Relaxed structures: Nb6RuIn

One point defect at a time was put into Nb6RuIn: Ru vacancy; Nb-on-Ru antisite. The perfect cell has 32 atoms. Its lattice was held, and the atoms relaxed.

Nb6RuIn (Pm-3), relaxed in r2SCAN:
{"group": "Pm-3", "cell": {"a": 5.218}, "sites": [["In", "1b", 0.5, 0.5, 0.5], ["Nb", "6g", 0, 0.2409, 0.5], ["Ru", "1a", 0, 0, 0]]}

Nb6RuIn (Pm-3), relaxed in PBEsol:
{"group": "Pm-3", "cell": {"a": 5.176}, "sites": [["In", "1b", 0.5, 0.5, 0.5], ["Nb", "6g", 0, 0.2406, 0.5], ["Ru", "1a", 0, 0, 0]]}

A neutral Ru vacancy in Nb6RuIn (Pm-3), 32-atom cell, relaxed in r2SCAN:
{"group": "Im-3", "cell": {"a": 10.436}, "sites": [["In", "8c", 0.25, 0.25, 0.25], ["Nb", "24g", 0, 0.1206, 0.2541], ["Nb", "24g", 0, 0.3789, 0.2533], ["Ru", "6b", 0, 0, 0.5]]}

A neutral Ru vacancy in Nb6RuIn (Pm-3), 32-atom cell, relaxed in PBEsol:
{"group": "Im-3", "cell": {"a": 10.353}, "sites": [["In", "8c", 0.25, 0.25, 0.25], ["Nb", "24g", 0, 0.1205, 0.2533], ["Nb", "24g", 0, 0.3792, 0.253], ["Ru", "6b", 0, 0, 0.5]]}

A neutral Nb-on-Ru antisite in Nb6RuIn (Pm-3), 32-atom cell, relaxed in r2SCAN:
{"group": "Im-3", "cell": {"a": 10.436}, "sites": [["In", "8c", 0.25, 0.25, 0.25], ["Nb", "2a", 0, 0, 0], ["Nb", "24g", 0, 0.1209, 0.2539], ["Nb", "24g", 0, 0.3798, 0.252], ["Ru", "6b", 0, 0, 0.5]]}

A neutral Nb-on-Ru antisite in Nb6RuIn (Pm-3), 32-atom cell, relaxed in PBEsol:
{"group": "Im-3", "cell": {"a": 10.353}, "sites": [["In", "8c", 0.25, 0.25, 0.25], ["Nb", "2a", 0, 0, 0], ["Nb", "24g", 0, 0.1208, 0.254], ["Nb", "24g", 0, 0.3797, 0.2517], ["Ru", "6b", 0, 0, 0.5]]}
